Relaxed point defects in Si2CuN3 (Cmc21)

Each is one defect in a periodic cell, named by the atoms that it adds and removes. Nearby atoms may have rearranged, and its site needn't be the most stable one. Unless it was free, the lattice is the bulk crystal's, which may come from another functional.

N in place of one Cu atom (Cu15N49Si32, charge -3, atomic moments summing to 0.9 μB), loosely relaxed in r2SCAN:
96
Lattice="0 -10.6034 0 -9.2139 -5.3017 0 0 -5.3017 -9.7326" pbc="T T T"
Si -1.572 -15.121 -9.731
Si -7.643 -9.819 -9.731
Si -3.025 -7.198 -9.731
Cu -4.675 -15.284 -9.611
Si -7.848 -15.239 -9.64
Cu 0 -12.887 -9.593
Cu -4.536 -9.985 -9.608
Si -1.366 -9.937 -9.64
Cu 0 -7.264 -9.616
N -9.212 -16.512 -8.806
N -6.533 -17.82 -8.044
N -1.887 -15.224 -8.031
N -6.449 -12.535 -7.993
N -2.682 -12.519 -8.043
N -7.326 -9.922 -8.032
N -2.762 -7.234 -7.992
N -7.365 -15.15 -7.932
N -1.849 -9.852 -7.933
N -4.578 -14.611 -7.697
N -9.213 -12.004 -7.683
N -4.634 -9.305 -7.698
Si -7.903 -16.801 -7.397
Si -1.313 -11.5 -7.394
Si -6.142 -14.115 -7.29
Si -3.005 -14.087 -7.329
Si -7.657 -11.461 -7.308
Si -6.209 -8.784 -7.33
Si -3.07 -8.813 -7.289
Si -1.555 -6.159 -7.308
Cu -4.669 -16.599 -7.238
Cu -9.211 -14.001 -7.226
Cu -4.548 -11.293 -7.234
N -0.001 -12.417 -6.788
N -7.301 -16.609 -5.562
N -6.433 -13.997 -5.556
N -2.75 -13.996 -5.588
N -7.373 -11.359 -5.576
N -1.915 -11.307 -5.562
N -6.465 -8.694 -5.589
N -2.782 -8.694 -5.555
N -1.841 -6.059 -5.576
N -4.615 -11.88 -5.282
N -4.6 -6.578 -5.284
N -0.001 -9.228 -5.246
N -0.001 -3.97 -5.132
Cu -9.211 -17.828 -4.915
Si -7.648 -15.081 -4.874
Si -6.157 -12.42 -4.875
Si -3.053 -12.405 -4.886
Si -7.665 -9.771 -4.874
Si -1.567 -9.779 -4.873
Si -6.162 -7.103 -4.888
Si -3.059 -7.117 -4.874
Si -1.549 -4.47 -4.874
Cu -4.588 -15.213 -4.785
Cu -4.627 -9.909 -4.788
Cu 0 -7.271 -4.762
N -6.447 -12.545 -3.157
N -7.33 -9.888 -3.159
N -2.768 -7.242 -3.155
N -1.883 -4.587 -3.159
N -7.377 -15.179 -3.127
N -2.776 -12.545 -3.137
N -1.836 -9.878 -3.127
N -6.436 -7.243 -3.138
N -9.213 -17.299 -2.936
N -4.605 -14.657 -2.83
N -4.608 -9.356 -2.832
N 0.001 -6.678 -2.82
Si -1.55 -11.482 -2.457
Si -7.661 -6.18 -2.457
Cu 0 -3.37 -2.458
Si -6.158 -14.122 -2.436
Si -7.638 -11.454 -2.447
Si -6.165 -8.835 -2.385
Si -3.056 -8.82 -2.436
Si -1.575 -6.152 -2.447
Si -3.047 -3.534 -2.384
Cu -4.556 -11.303 -2.313
Cu -0.001 -8.626 -2.336
Cu -4.653 -6.004 -2.317
N -7.221 -11.327 -0.8
N -1.993 -6.027 -0.8
N -6.454 -14.032 -0.715
N -1.834 -11.4 -0.722
N -6.476 -8.772 -0.666
N -2.761 -8.73 -0.714
N -7.381 -6.097 -0.722
N -2.737 -3.468 -0.665
N 0 -3.816 -0.551
N -4.575 -11.943 -0.39
N -0.001 -9.365 -0.438
N -4.64 -6.64 -0.39
Si -6.154 -12.434 -0.02
Si -6.189 -7.198 0
Si -3.061 -7.132 -0.018

N in place of one Si atom (Cu16N49Si31, charge -1), loosely relaxed in r2SCAN:
96
Lattice="0 -10.6034 0 -9.2139 -5.3017 0 0 -5.3017 -9.7326" pbc="T T T"
Cu -9.186 -17.719 -9.717
Cu -4.636 -15.114 -9.66
Cu -9.081 -12.55 -9.675
Cu -5.022 -9.923 -9.651
N -6.39 -17.801 -7.993
N -7.373 -15.167 -7.996
N -1.841 -15.17 -8.021
N -6.441 -12.507 -7.987
N -2.751 -12.519 -8.023
N -1.837 -9.865 -8.024
N -2.761 -7.216 -8.017
N -9.196 -17.306 -7.734
N -4.599 -14.633 -7.685
N -9.21 -12.034 -7.693
N -7.467 -9.806 -7.719
N -4.608 -9.358 -7.697
Si -7.63 -16.77 -7.309
Si -6.156 -14.091 -7.295
Si -3.053 -14.092 -7.299
Cu -9.193 -14.002 -7.252
Si -1.535 -11.452 -7.327
Si -7.674 -11.411 -7.299
Cu -4.684 -11.315 -7.254
Si -6.177 -8.822 -7.294
Si -3.068 -8.808 -7.321
Si -1.528 -6.173 -7.316
Cu -9.062 -19.245 -7.203
Cu -4.621 -16.62 -7.245
N -7.366 -16.67 -5.567
N -6.43 -14.028 -5.56
N -2.731 -13.991 -5.583
N -1.836 -11.339 -5.597
N -2.748 -8.692 -5.585
N -1.814 -6.04 -5.581
N -7.414 -11.413 -5.518
N -6.375 -8.713 -5.513
N -9.193 -14.523 -5.27
N -4.604 -11.891 -5.301
N -4.586 -6.572 -5.288
N -9.191 -9.223 -5.23
Si -7.646 -15.086 -4.854
Si -6.152 -12.433 -4.871
Si -3.052 -12.408 -4.893
Si -7.633 -9.782 -4.879
Si -1.534 -9.758 -4.897
Si -6.124 -7.124 -4.858
Si -3.04 -7.101 -4.892
Si -1.522 -4.455 -4.87
Cu -9.157 -17.857 -4.839
Cu -4.602 -15.223 -4.834
Cu -9.166 -12.541 -4.788
Cu -4.632 -9.925 -4.819
N -2.769 -12.501 -3.159
N -2.749 -7.211 -3.16
N -7.385 -15.156 -3.108
N -6.411 -12.515 -3.147
N -7.365 -9.871 -3.125
N -1.805 -9.841 -3.14
N -6.412 -7.214 -3.138
N -1.819 -4.564 -3.139
N -9.21 -17.284 -2.917
N -4.572 -14.655 -2.931
N -4.593 -9.359 -2.864
N -9.198 -12.029 -2.784
Cu -9.208 -14.029 -2.538
Si -1.528 -11.46 -2.475
Si -3.067 -8.786 -2.474
Si -3.05 -3.497 -2.456
Si -6.1 -14.103 -2.415
Si -7.627 -11.465 -2.432
Cu -4.601 -11.357 -2.388
Si -6.137 -8.807 -2.432
Cu -9.186 -8.628 -2.352
Si -7.659 -6.177 -2.406
Si -1.545 -6.147 -2.445
Cu -4.659 -5.961 -2.309
N -6.19 -13.917 -0.761
N -7.369 -11.384 -0.69
N -1.812 -11.33 -0.735
N -6.364 -8.776 -0.681
N -2.802 -8.655 -0.735
N -7.5 -6.297 -0.745
N -1.85 -6.039 -0.711
N -2.721 -3.356 -0.742
N -0.116 -9.105 -0.479
N -4.552 -11.749 -0.376
N -9.192 -9.256 -0.421
N -4.647 -6.56 -0.391
N -8.248 -14.825 -0.147
Si -6.079 -12.426 -0.012
Si -7.638 -9.782 -0.006
Si -1.739 -9.783 -0.002
Si -6.219 -7.11 -0.011
Si -3.099 -7.07 -0.006
Si -1.543 -4.434 -0.021
Si -3.042 -1.801 -0.02

N in place of one Si atom (Cu16N49Si31, charge -3), loosely relaxed in r2SCAN:
96
Lattice="0 -10.6034 0 -9.2139 -5.3017 0 0 -5.3017 -9.7326" pbc="T T T"
Cu -4.595 -15.117 -9.668
Cu -9.155 -12.27 -9.705
Cu -9.081 -17.309 -9.644
N -0.212 -13.869 -9.566
Cu -5.029 -9.944 -9.647
N -6.4 -17.814 -7.986
N -1.883 -15.267 -8.004
N -7.364 -15.167 -7.994
N -2.721 -12.557 -8.018
N -6.426 -12.533 -7.993
N -1.834 -9.889 -8.024
N -2.765 -7.268 -8.008
N -7.403 -9.867 -7.79
N -4.597 -14.662 -7.671
N -9.204 -12.073 -7.673
N -4.601 -9.378 -7.688
Cu -9.039 -19.424 -7.596
N -9.189 -17.3 -7.567
Si -7.621 -16.766 -7.286
Si -6.143 -14.104 -7.296
Si -3.034 -14.146 -7.318
Si -1.537 -11.469 -7.298
Si -7.657 -11.437 -7.322
Si -6.177 -8.846 -7.316
Si -3.061 -8.842 -7.31
Si -1.538 -6.217 -7.314
Cu -4.632 -16.655 -7.244
Cu -9.177 -14.01 -7.198
Cu -4.664 -11.335 -7.249
N -7.305 -16.671 -5.566
N -6.429 -14.025 -5.567
N -2.728 -14.012 -5.59
N -1.875 -11.354 -5.584
N -2.734 -8.71 -5.579
N -1.801 -6.071 -5.569
N -7.405 -11.419 -5.528
N -6.378 -8.709 -5.538
N -9.185 -9.229 -5.364
N -4.604 -11.912 -5.294
N -4.561 -6.595 -5.274
N -9.189 -14.589 -5.245
Si -7.617 -15.107 -4.854
Si -6.154 -12.44 -4.868
Si -3.055 -12.434 -4.878
Si -7.634 -9.779 -4.922
Si -1.545 -9.794 -4.868
Si -3.017 -7.129 -4.874
Si -1.502 -4.469 -4.901
Cu -4.567 -15.243 -4.813
Cu -9.152 -12.603 -4.807
Cu -4.644 -9.944 -4.814
Si -6.106 -7.133 -4.85
Cu -9.17 -17.991 -4.7
N -7.298 -15.181 -3.151
N -2.749 -12.528 -3.151
N -7.373 -9.856 -3.159
N -1.868 -9.89 -3.154
N -1.797 -4.567 -3.161
N -6.396 -12.509 -3.144
N -6.415 -7.212 -3.139
N -2.721 -7.234 -3.145
N -9.199 -17.234 -2.898
N -4.558 -14.65 -2.915
N -4.607 -9.346 -2.882
N -9.181 -11.982 -2.845
Cu -8.999 -13.929 -2.524
Si -7.617 -11.447 -2.454
Si -3.064 -8.817 -2.453
Si -1.524 -6.15 -2.452
Si -6.097 -14.106 -2.386
Si -1.537 -11.455 -2.428
Si -6.147 -8.797 -2.439
Si -7.638 -6.136 -2.364
Si -3.031 -3.51 -2.446
Cu -4.616 -11.32 -2.338
Cu -9.17 -8.608 -2.343
Cu -4.638 -5.951 -2.282
N -0.048 -9.446 -0.853
N -6.267 -13.936 -0.751
N -1.86 -11.377 -0.703
N -7.337 -11.33 -0.723
N -6.354 -8.771 -0.686
N -2.811 -8.711 -0.728
N -7.432 -6.266 -0.732
N -1.834 -6.036 -0.721
N -2.726 -3.383 -0.728
N -4.583 -11.778 -0.352
N -9.182 -9.177 -0.399
N -4.604 -6.579 -0.376
Si -6.117 -12.459 -0.019
Si -7.635 -9.754 -0.004
Si -1.537 -9.745 -0.018
Si -6.193 -7.11 -0.023
Si -3.056 -7.125 -0.01
Si -1.52 -4.437 -0.021
Si -3.067 -1.818 -0.011

N in place of one Si atom (Cu16N49Si31, charge -5), loosely relaxed in r2SCAN:
96
Lattice="0 -10.6034 0 -9.2139 -5.3017 0 0 -5.3017 -9.7326" pbc="T T T"
Si -7.137 -18.326 -9.65
Cu -4.999 -10.028 -9.576
Cu -0.373 -11.987 -9.547
Cu -8.931 -11.43 -9.533
N -8.718 -18.972 -9.372
Cu -4.723 -15.437 -9.447
N -1.868 -15.173 -8.077
N -1.87 -9.831 -8.058
N -2.697 -7.209 -8.08
N -6.571 -17.919 -7.985
N -7.334 -15.221 -7.997
N -6.415 -12.607 -8.005
N -2.777 -12.502 -8.033
N -9.175 -12.067 -7.667
N -7.262 -9.97 -7.736
N -4.572 -9.309 -7.685
N -4.576 -14.673 -7.629
N -0.027 -11.836 -7.513
Cu -9.079 -19.428 -7.357
Cu -4.714 -16.839 -7.444
Si -3.039 -8.751 -7.359
Si -1.501 -6.147 -7.385
Si -6.135 -14.155 -7.297
Si -3.029 -14.103 -7.339
Cu -9.179 -14.013 -7.251
Si -7.605 -11.497 -7.304
Si -1.592 -11.394 -7.317
Si -6.156 -8.869 -7.262
Si -7.653 -16.783 -7.25
Cu -4.628 -11.285 -7.241
N -6.43 -14.057 -5.573
N -2.693 -13.976 -5.626
N -1.936 -11.29 -5.617
N -2.705 -8.646 -5.63
N -1.818 -6.016 -5.641
N -7.31 -16.687 -5.542
N -7.405 -11.469 -5.508
N -6.351 -8.74 -5.496
N -4.572 -6.585 -5.374
N -9.183 -14.587 -5.277
N -4.62 -11.94 -5.29
N -9.155 -9.246 -5.333
Si -3.047 -12.417 -4.901
Si -7.612 -9.825 -4.905
Si -1.55 -9.75 -4.91
Si -6.089 -7.145 -4.861
Si -3.018 -7.082 -4.937
Si -1.496 -4.449 -4.923
Cu -9.096 -17.974 -4.758
Cu -4.578 -15.302 -4.781
Si -7.629 -15.113 -4.845
Cu -9.149 -12.618 -4.807
Si -6.159 -12.483 -4.847
Cu -4.659 -9.993 -4.813
N -7.277 -15.197 -3.163
N -6.444 -12.562 -3.153
N -2.655 -12.55 -3.227
N -7.351 -9.902 -3.152
N -1.876 -9.876 -3.213
N -6.387 -7.238 -3.159
N -2.746 -7.212 -3.208
N -1.806 -4.58 -3.206
N -9.159 -17.236 -2.939
N -4.523 -14.625 -2.938
N -9.205 -12.018 -2.875
N -4.586 -9.3 -2.922
Si -1.504 -11.44 -2.506
Si -3.036 -8.792 -2.482
Si -1.538 -6.149 -2.501
Si -2.99 -3.482 -2.474
Si -6.071 -14.113 -2.401
Si -7.635 -11.496 -2.442
Si -6.143 -8.828 -2.44
Si -7.597 -6.145 -2.403
Cu -9.093 -13.904 -2.251
Cu -4.62 -5.935 -2.308
Cu -9.117 -8.48 -2.188
Cu -4.635 -11.074 -2.107
N -6.206 -14.072 -0.78
N -1.811 -11.333 -0.815
N -2.724 -8.639 -0.774
N -7.32 -6.314 -0.8
N -1.918 -5.972 -0.785
N -2.642 -3.334 -0.785
N -7.425 -11.432 -0.729
N -6.356 -8.843 -0.694
N -9.202 -14.754 -0.523
N -4.556 -11.87 -0.427
N -9.147 -9.264 -0.393
N -4.616 -6.628 -0.417
Si -3.048 -12.371 -0.1
Si -1.572 -9.776 -0.085
Si -7.619 -9.86 -0.014
Si -6.175 -7.2 -0.029
Si -3.062 -7.105 -0.041
Si -1.506 -4.405 -0.045

N in place of one Si atom (Cu16N49Si31, charge -7), loosely relaxed in r2SCAN:
96
Lattice="0 -10.6034 0 -9.2139 -5.3017 0 0 -5.3017 -9.7326" pbc="T T T"
Si -7.126 -18.266 -9.665
Si -7.733 -15.186 -9.719
Cu -9.115 -12.31 -9.691
Si -1.374 -9.824 -9.702
Cu -4.997 -10.02 -9.59
Cu -4.736 -15.417 -9.472
N -8.715 -18.86 -9.412
Cu -0.212 -11.794 -9.385
N -1.816 -15.18 -8.096
N -2.735 -12.513 -8.088
N -2.721 -7.187 -8.055
N -6.575 -17.887 -7.999
N -7.391 -15.2 -7.965
N -6.429 -12.596 -7.995
N -1.852 -9.767 -7.992
N -9.186 -12.093 -7.652
N -7.317 -9.947 -7.74
N -4.601 -9.302 -7.677
N -4.568 -14.66 -7.635
Cu -9.122 -19.488 -7.438
Cu -4.725 -16.826 -7.45
Si -3.001 -14.089 -7.371
Si -1.415 -11.419 -7.427
Si -1.5 -6.153 -7.366
Si -7.766 -16.814 -7.263
Si -6.138 -14.154 -7.287
Cu -9.21 -14.095 -7.273
Si -7.631 -11.486 -7.307
Si -6.192 -8.848 -7.276
Si -3.065 -8.736 -7.331
Cu -4.62 -11.282 -7.24
N -0.029 -12.163 -6.755
N -2.097 -11.197 -5.71
N -7.15 -16.594 -5.584
N -6.438 -14.027 -5.569
N -2.678 -13.955 -5.65
N -2.703 -8.611 -5.617
N -1.831 -5.994 -5.642
N -7.399 -11.451 -5.517
N -6.369 -8.704 -5.508
N -9.186 -14.599 -5.263
N -4.634 -11.945 -5.283
N -4.546 -6.571 -5.349
N -9.154 -9.295 -5.249
Si -6.167 -12.471 -4.857
Si -3.038 -12.385 -4.932
Si -7.613 -9.806 -4.91
Si -1.576 -9.772 -4.939
Si -6.078 -7.109 -4.859
Si -3.003 -7.07 -4.931
Si -1.495 -4.434 -4.925
Cu -9.166 -17.795 -4.81
Cu -4.552 -15.274 -4.773
Si -7.612 -15.12 -4.848
Cu -9.115 -12.675 -4.755
Cu -4.68 -9.992 -4.812
N -7.272 -15.185 -3.15
N -6.454 -12.557 -3.168
N -2.648 -12.555 -3.236
N -7.325 -9.878 -3.163
N -1.888 -9.89 -3.223
N -2.72 -7.225 -3.219
N -1.823 -4.571 -3.212
N -6.388 -7.218 -3.143
N -9.148 -17.233 -2.96
N -4.519 -14.607 -2.923
N -9.198 -11.955 -2.881
N -4.594 -9.283 -2.925
Si -7.617 -11.465 -2.467
Si -1.49 -11.45 -2.525
Si -3.033 -8.798 -2.493
Si -1.551 -6.139 -2.503
Si -6.073 -14.095 -2.398
Si -6.145 -8.807 -2.411
Cu -9.121 -8.603 -2.444
Si -7.611 -6.132 -2.376
Si -2.977 -3.481 -2.437
Cu -9.099 -13.864 -2.315
Cu -4.651 -5.905 -2.277
Cu -4.612 -11.037 -2.085
N -6.197 -14.036 -0.775
N -7.344 -11.388 -0.789
N -1.716 -11.365 -0.799
N -2.75 -8.682 -0.782
N -7.403 -6.304 -0.754
N -1.981 -5.999 -0.845
N -6.387 -8.85 -0.668
N -2.603 -3.389 -0.748
N -9.201 -14.624 -0.575
N -9.143 -9.059 -0.515
N -4.469 -11.859 -0.442
N -4.651 -6.645 -0.409
Si -1.511 -9.773 -0.116
Si -3.076 -7.123 -0.074
Si -2.984 -1.812 -0.092
Si -6.225 -7.201 -0.027

N in place of one Si atom (Cu16N49Si31, charge -2, atomic moments summing to 0.8 μB), loosely relaxed in r2SCAN:
96
Lattice="0 -10.6034 0 -9.2139 -5.3017 0 0 -5.3017 -9.7326" pbc="T T T"
Cu -9.117 -17.298 -9.666
Cu -4.608 -15.123 -9.668
Cu -9.127 -12.315 -9.698
Cu -5.082 -9.945 -9.682
N -0.159 -13.863 -9.509
N -6.399 -17.813 -7.994
N -1.879 -15.253 -8.01
N -7.363 -15.17 -7.993
N -2.718 -12.556 -8.024
N -6.426 -12.533 -7.991
N -1.835 -9.888 -8.02
N -2.764 -7.259 -8.012
N -7.401 -9.867 -7.793
N -4.594 -14.662 -7.678
N -9.205 -12.068 -7.678
N -4.602 -9.381 -7.713
Cu -9.028 -19.422 -7.561
N -9.187 -17.294 -7.584
Si -7.616 -16.767 -7.282
Cu -4.628 -16.658 -7.251
Si -6.14 -14.105 -7.296
Si -3.041 -14.135 -7.31
Si -1.538 -11.466 -7.296
Si -7.657 -11.441 -7.32
Si -6.169 -8.843 -7.319
Si -3.067 -8.838 -7.319
Si -1.536 -6.217 -7.312
Cu -9.176 -14.007 -7.2
Cu -4.674 -11.325 -7.246
N -7.316 -16.67 -5.558
N -6.424 -14.03 -5.565
N -2.724 -14.009 -5.59
N -1.869 -11.345 -5.582
N -2.74 -8.709 -5.585
N -1.799 -6.07 -5.572
N -7.408 -11.425 -5.528
N -6.371 -8.713 -5.541
N -9.179 -9.225 -5.38
N -4.605 -11.908 -5.298
N -4.562 -6.586 -5.281
N -9.188 -14.568 -5.243
Si -7.623 -15.103 -4.853
Si -6.151 -12.442 -4.869
Si -3.055 -12.429 -4.888
Si -7.631 -9.782 -4.926
Si -1.542 -9.783 -4.873
Si -6.103 -7.133 -4.858
Si -3.023 -7.125 -4.879
Si -1.498 -4.466 -4.908
Cu -4.576 -15.238 -4.818
Cu -9.152 -12.586 -4.788
Cu -4.638 -9.936 -4.821
Cu -9.16 -17.979 -4.717
N -2.754 -12.524 -3.16
N -7.376 -9.858 -3.16
N -1.788 -4.571 -3.165
N -7.332 -15.171 -3.129
N -6.397 -12.508 -3.146
N -1.838 -9.875 -3.143
N -6.406 -7.214 -3.143
N -2.726 -7.23 -3.15
N -9.196 -17.256 -2.895
N -4.563 -14.654 -2.917
N -4.596 -9.354 -2.876
N -9.182 -12.021 -2.81
Cu -9.003 -14.002 -2.493
Si -7.616 -11.451 -2.453
Si -1.535 -11.466 -2.451
Si -3.058 -8.81 -2.457
Si -1.527 -6.154 -2.455
Si -3.032 -3.512 -2.458
Si -6.097 -14.1 -2.388
Cu -4.614 -11.328 -2.352
Si -6.14 -8.802 -2.445
Si -7.635 -6.158 -2.373
Cu -9.17 -8.628 -2.347
Cu -4.638 -5.945 -2.275
N -6.292 -13.928 -0.755
N -1.847 -11.375 -0.72
N -7.35 -11.335 -0.712
N -0.028 -9.408 -0.742
N -6.349 -8.772 -0.691
N -2.786 -8.696 -0.727
N -7.435 -6.267 -0.734
N -1.832 -6.027 -0.719
N -2.724 -3.374 -0.743
N -4.575 -11.778 -0.363
N -9.185 -9.2 -0.397
N -4.608 -6.578 -0.373
Si -6.109 -12.452 -0.021
Si -1.605 -9.784 -0.01
Si -7.628 -9.743 -0.002
Si -6.194 -7.113 -0.018
Si -3.059 -7.109 -0.008
Si -1.534 -4.422 -0.015
Si -3.064 -1.821 -0.013

N in place of one Si atom (Cu16N49Si31, charge -4, atomic moments summing to 0.8 μB), loosely relaxed in r2SCAN:
96
Lattice="0 -10.6034 0 -9.2139 -5.3017 0 0 -5.3017 -9.7326" pbc="T T T"
Cu -4.592 -15.112 -9.667
Cu -9.158 -12.269 -9.7
Cu -9.011 -17.322 -9.604
N -0.245 -13.854 -9.551
Cu -5.057 -9.963 -9.644
N -6.386 -17.811 -7.981
N -1.914 -15.286 -8.021
N -7.358 -15.165 -7.99
N -2.722 -12.562 -8.024
N -6.424 -12.539 -7.988
N -1.836 -9.896 -8.032
N -2.763 -7.272 -8.012
N -7.371 -9.879 -7.783
N -4.6 -14.663 -7.661
N -9.203 -12.072 -7.669
N -4.595 -9.377 -7.686
Cu -8.997 -19.38 -7.582
N -9.183 -17.274 -7.557
Si -7.614 -16.765 -7.284
Si -3.027 -14.158 -7.328
Si -6.142 -14.104 -7.291
Si -1.537 -11.475 -7.307
Si -7.654 -11.436 -7.322
Cu -4.649 -11.341 -7.254
Si -6.17 -8.847 -7.308
Si -3.055 -8.843 -7.319
Si -1.54 -6.208 -7.323
Cu -4.63 -16.662 -7.247
Cu -9.178 -14.005 -7.192
N -7.3 -16.668 -5.563
N -6.435 -14.024 -5.563
N -2.728 -14.015 -5.596
N -1.882 -11.361 -5.595
N -2.732 -8.71 -5.591
N -1.805 -6.072 -5.574
N -7.402 -11.419 -5.524
N -6.376 -8.705 -5.53
N -4.603 -11.92 -5.296
N -9.185 -9.236 -5.336
N -4.56 -6.598 -5.271
N -9.195 -14.602 -5.243
Si -6.155 -12.441 -4.868
Si -3.052 -12.441 -4.878
Si -7.633 -9.779 -4.916
Si -1.555 -9.804 -4.872
Si -3.014 -7.133 -4.878
Si -1.505 -4.473 -4.901
Cu -4.561 -15.246 -4.812
Si -7.62 -15.108 -4.844
Cu -9.152 -12.623 -4.807
Cu -4.653 -9.957 -4.813
Si -6.107 -7.129 -4.839
Cu -9.165 -17.987 -4.702
N -7.28 -15.182 -3.153
N -2.743 -12.534 -3.154
N -1.922 -9.918 -3.185
N -7.365 -9.848 -3.155
N -2.715 -7.24 -3.155
N -1.81 -4.571 -3.165
N -6.39 -12.504 -3.145
N -6.423 -7.205 -3.131
N -9.201 -17.221 -2.902
N -4.56 -14.648 -2.916
N -9.177 -11.929 -2.877
N -4.617 -9.337 -2.889
Cu -9.006 -13.829 -2.467
Si -7.612 -11.439 -2.457
Si -3.068 -8.823 -2.459
Si -1.527 -6.151 -2.453
Si -6.1 -14.103 -2.386
Si -1.54 -11.443 -2.422
Si -6.151 -8.788 -2.432
Si -3.032 -3.511 -2.448
Cu -4.62 -11.313 -2.334
Cu -9.173 -8.587 -2.333
Si -7.649 -6.113 -2.346
Cu -4.649 -5.945 -2.27
N -0.062 -9.503 -0.911
N -6.257 -13.935 -0.752
N -1.869 -11.379 -0.707
N -7.324 -11.331 -0.729
N -6.358 -8.782 -0.679
N -2.842 -8.723 -0.737
N -7.419 -6.284 -0.724
N -1.864 -6.026 -0.739
N -2.729 -3.381 -0.733
N -4.582 -11.778 -0.35
N -9.188 -9.188 -0.403
N -4.602 -6.587 -0.37
Si -6.113 -12.461 -0.018
Si -7.644 -9.766 0.001
Si -1.505 -9.722 -0.039
Si -6.187 -7.125 -0.017
Si -3.047 -7.139 -0.022
Si -1.529 -4.446 -0.03
Si -3.063 -1.815 -0.015

N in place of one Si atom (Cu16N49Si31, charge -6, atomic moments summing to 0.8 μB), loosely relaxed in r2SCAN:
96
Lattice="0 -10.6034 0 -9.2139 -5.3017 0 0 -5.3017 -9.7326" pbc="T T T"
Si -7.09 -18.25 -9.659
Si -7.732 -15.184 -9.714
Cu -9.124 -12.326 -9.691
Si -1.412 -9.784 -9.728
Cu -4.998 -10.023 -9.592
Cu -4.746 -15.435 -9.464
N -8.726 -18.875 -9.371
Cu -0.196 -11.766 -9.394
N -1.824 -15.177 -8.088
N -2.736 -12.514 -8.083
N -2.726 -7.195 -8.056
N -6.567 -17.888 -7.993
N -7.391 -15.195 -7.961
N -6.428 -12.588 -7.997
N -1.834 -9.78 -8.004
N -9.189 -12.069 -7.659
N -7.317 -9.936 -7.748
N -4.589 -9.321 -7.677
N -4.573 -14.656 -7.642
Cu -8.987 -19.433 -7.462
Cu -4.706 -16.817 -7.424
Si -3.011 -14.088 -7.364
Si -1.424 -11.431 -7.41
Si -1.512 -6.154 -7.365
Si -7.761 -16.806 -7.26
Cu -9.203 -14.071 -7.272
Si -6.139 -14.146 -7.284
Si -7.629 -11.485 -7.308
Si -6.168 -8.85 -7.269
Si -3.053 -8.749 -7.329
Cu -4.608 -11.303 -7.246
N -0.026 -12.184 -6.758
N -2.083 -11.195 -5.699
N -7.158 -16.598 -5.58
N -6.432 -14.028 -5.565
N -2.673 -13.95 -5.648
N -2.699 -8.612 -5.615
N -1.832 -5.997 -5.64
N -7.392 -11.449 -5.522
N -6.366 -8.71 -5.506
N -9.18 -14.594 -5.271
N -4.63 -11.941 -5.284
N -9.152 -9.307 -5.309
N -4.55 -6.574 -5.348
Si -6.162 -12.47 -4.857
Si -3.036 -12.381 -4.93
Si -7.613 -9.81 -4.91
Si -1.566 -9.763 -4.935
Si -6.08 -7.112 -4.856
Si -3.007 -7.07 -4.928
Si -1.494 -4.435 -4.931
Cu -9.164 -17.821 -4.802
Cu -4.559 -15.276 -4.776
Si -7.611 -15.117 -4.849
Cu -9.129 -12.649 -4.782
Cu -4.675 -9.995 -4.803
N -6.455 -12.559 -3.167
N -2.656 -12.54 -3.231
N -7.345 -9.883 -3.161
N -1.851 -9.866 -3.205
N -2.73 -7.214 -3.212
N -1.806 -4.559 -3.211
N -7.292 -15.185 -3.144
N -6.391 -7.225 -3.141
N -9.152 -17.25 -2.957
N -4.523 -14.611 -2.925
N -9.209 -11.987 -2.877
N -4.591 -9.287 -2.923
Si -7.632 -11.479 -2.476
Si -1.488 -11.447 -2.52
Si -3.034 -8.791 -2.491
Si -1.55 -6.136 -2.504
Si -6.078 -14.1 -2.401
Cu -9.095 -13.942 -2.355
Si -6.147 -8.816 -2.414
Cu -9.139 -8.621 -2.45
Si -7.613 -6.144 -2.378
Si -2.984 -3.474 -2.448
Cu -4.645 -5.908 -2.282
Cu -4.611 -11.057 -2.111
N -6.218 -14.051 -0.776
N -7.383 -11.407 -0.787
N -1.717 -11.354 -0.791
N -2.74 -8.668 -0.782
N -7.417 -6.305 -0.751
N -1.963 -5.991 -0.832
N -2.618 -3.371 -0.756
N -6.393 -8.857 -0.671
N -9.212 -14.569 -0.539
N -4.495 -11.866 -0.451
N -9.151 -9.072 -0.509
N -4.653 -6.646 -0.412
Si -1.538 -9.768 -0.099
Si -3.078 -7.112 -0.069
Si -3.003 -1.799 -0.089
Si -6.229 -7.201 -0.031
